Relaxed crystal structures

Ba2V3HP6O22 (P-1), relaxed in r2SCAN+U:
{"group": "P-1", "cell": {"a": 4.846, "b": 7.945, "c": 11.334, "alpha": 88.56, "beta": 89.41, "gamma": 87.16}, "sites": [["Ba", "2i", 0.2689, 0.9943, 0.3229], ["V", "1a", 0, 0, 0], ["V", "2i", 0.2816, 0.5051, 0.297], ["H", "1h", 0.5, 0.5, 0.5], ["P", "2i", 0.1813, 0.7052, 0.5507], ["P", "2i", 0.2339, 0.3031, 0.8424], ["P", "2i", 0.4746, 0.2428, 0.0745], ["O", "2i", 0.0133, 0.436, 0.8102], ["O", "2i", 0.0799, 0.3194, 0.3744], ["O", "2i", 0.1349, 0.1235, 0.8465], ["O", "2i", 0.1315, 0.6811, 0.4188], ["O", "2i", 0.232, 0.798, 0.9653], ["O", "2i", 0.2718, 0.8838, 0.5702], ["O", "2i", 0.3066, 0.0845, 0.0922], ["O", "2i", 0.3246, 0.3533, 0.9717], ["O", "2i", 0.4096, 0.566, 0.5863], ["O", "2i", 0.4627, 0.3405, 0.1861], ["O", "2i", 0.49, 0.307, 0.7619]]}

Ba2VO(PO4)2·H2O (Cm), relaxed in r2SCAN+U:
{"group": "Cm", "cell": {"a": 12.488, "b": 5.211, "c": 6.934, "beta": 104.02}, "sites": [["Ba", "2a", 0.332, 0, 0.212], ["Ba", "2a", 0.6788, 0, 0.652], ["V", "2a", 0.998, 0, -0.0218], ["P", "2a", 0.1348, 0.5, 0.1513], ["P", "2a", 0.8671, 0.5, 0.7226], ["O", "4b", 0.1202, 0.2601, 0.0107], ["O", "4b", 0.8776, 0.2599, 0.8583], ["O", "2a", 0.0523, 0.5, 0.2788], ["O", "2a", 0.9558, 0.5, 0.6034], ["O", "2a", 0.2533, 0.5, 0.2804], ["O", "2a", 0.7529, 0.5, 0.5809], ["O", "2a", 0.9725, 0, 0.1929], ["O", "2a", 0.0194, 0, 0.66], ["H", "4b", 0.9853, 0.1512, 0.5878]]}

Ba3V4O12 (Cmm2), relaxed in r2SCAN+U:
{"group": "Cmm2", "cell": {"a": 10.825, "b": 10.851, "c": 4.298}, "sites": [["Ba", "4c", 0.25, 0.25, 0], ["Ba", "2b", 0, 0.5, 1.0011], ["V", "4d", 0.2501, 0, 0.4697], ["V", "4e", 0, 0.2332, 0.4724], ["O", "4d", 0.247, 0, 0.0804], ["O", "4e", 0, 0.248, 0.0841], ["O", "8f", 0.1231, 0.1314, 0.537], ["O", "8f", 0.374, 0.1249, 0.5456]]}

BaV2O5(OH) (P1), relaxed in r2SCAN+U:
{"group": "P1", "cell": {"a": 5.292, "b": 5.52, "c": 5.729, "alpha": 104.85, "beta": 107.79, "gamma": 104.86}, "sites": [["Ba", "1a", 0, 0, 0], ["V", "1a", 0.2591, 0.7011, 0.5], ["V", "1a", 0.6856, 0.3015, 0.5083], ["O", "1a", 0.4079, 0.8294, 0.8207], ["O", "1a", 0.4695, 0.4733, 0.3949], ["O", "1a", 0.4695, 0.9664, 0.3899], ["O", "1a", 0.8425, 0.4245, 0.8328], ["O", "1a", 0.9491, 0.3605, 0.3859], ["O", "1a", 0.9708, 0.8457, 0.4056], ["H", "1a", 0.7781, 0.7229, 0.3534]]}

BaV2O5F (P1), relaxed in r2SCAN+U:
{"group": "P1", "cell": {"a": 5.445, "b": 5.06, "c": 5.425, "alpha": 86.12, "beta": 68.86, "gamma": 90.32}, "sites": [["Ba", "1a", 0, 0.5, 0], ["V", "1a", 0.816, 0.9455, 0.5581], ["V", "1a", 0.4247, -0.0202, 0.1892], ["F", "1a", 1.1783, 1.0044, -0.0068], ["O", "1a", 0.4774, 0.2964, 0.1834], ["O", "1a", 1.1282, 0.8079, 0.4655], ["O", "1a", 0.8469, 0.2698, 0.5339], ["O", "1a", 0.6533, 0.8239, 0.886], ["O", "1a", 0.6535, 0.8369, 0.3635]]}

Ba2V3O9·H2O (Cm), relaxed in r2SCAN+U:
{"group": "Cm", "cell": {"a": 12.427, "b": 5.525, "c": 7.092, "beta": 106.51}, "sites": [["Ba", "2a", 0.332, 0, 0.212], ["Ba", "2a", 0.6851, 0, 0.66], ["V", "2a", 1.0038, 0, 0.984], ["V", "2a", 0.1436, 0.5, 0.1549], ["V", "2a", 0.8695, 0.5, 0.7278], ["O", "4b", 0.1277, 0.2434, 0.0049], ["O", "4b", 0.88, 0.2453, 0.8752], ["O", "2a", 0.0535, 0.5, 0.2878], ["O", "2a", 0.9631, 0.5, 0.5953], ["O", "2a", 0.2731, 0.5, 0.3165], ["O", "2a", 0.7427, 0.5, 0.5644], ["O", "2a", 0.9925, 0, 0.2027], ["O", "2a", 0.0125, 0, 0.6602], ["H", "4b", 0.9828, 0.1403, 0.5802]]}

VP2O7 (Fdd2), relaxed in r2SCAN+U:
{"group": "Fdd2", "cell": {"a": 15.517, "b": 15.595, "c": 4.246}, "sites": [["V", "8a", 0, 0, 0.08], ["O", "8a", 0, 0, 0.4529], ["P", "16b", 0.2052, 0.0445, 0.1047], ["O", "16b", 0.1201, 0.0279, 0.9545], ["O", "16b", 0.221, 0.1279, 0.26], ["O", "16b", 0.2207, 0.9685, 0.35]]}

(H3O)V4O10 (Pc), relaxed in r2SCAN+U:
{"group": "Pc", "cell": {"a": 5.684, "b": 11.247, "c": 7.146, "beta": 87.76}, "sites": [["V", "2a", 0.885, 0.1543, 0.25], ["V", "2a", 0.9131, 0.8494, 0.2399], ["V", "2a", 0.0916, 0.3482, -0.0084], ["V", "2a", 0.103, 0.3503, 0.4858], ["O", "2a", 0.6018, 0.1287, 0.2753], ["O", "2a", 0.6363, 0.855, 0.2319], ["O", "2a", 1.0161, 0.9981, 0.2323], ["O", "2a", 0.9726, 0.1827, 0.9914], ["O", "2a", 1.0186, 0.1791, 0.4905], ["O", "2a", 0.367, 0.3449, -0.0037], ["O", "2a", 0.3781, 0.3552, 0.4656], ["O", "2a", 1.0026, 0.4993, -0.0083], ["O", "2a", -0.0109, 0.321, 0.2444], ["O", "2a", 0.022, 0.6808, 0.239], ["O", "2a", 0.3796, 0.0223, 0.0189], ["H", "2a", 0.4868, 0.0618, 0.1109], ["H", "2a", 0.4571, 0.9541, 0.9536], ["H", "2a", 0.2293, 1.0001, 0.095]]}

Ba3V4O12 (Cmm2), relaxed in r2SCANh:
{"group": "Cmm2", "cell": {"a": 10.788, "b": 10.816, "c": 4.31}, "sites": [["Ba", "4c", 0.25, 0.25, 0], ["Ba", "2b", 0, 0.5, 0.0001], ["V", "4d", 0.2511, 0, 0.4694], ["V", "4e", 0, 0.2325, 0.472], ["O", "4d", 0.2471, 0, 0.0841], ["O", "4e", 0, 0.2475, 0.088], ["O", "8f", 0.1227, 0.132, 0.5377], ["O", "8f", 0.374, 0.1249, 0.5466]]}
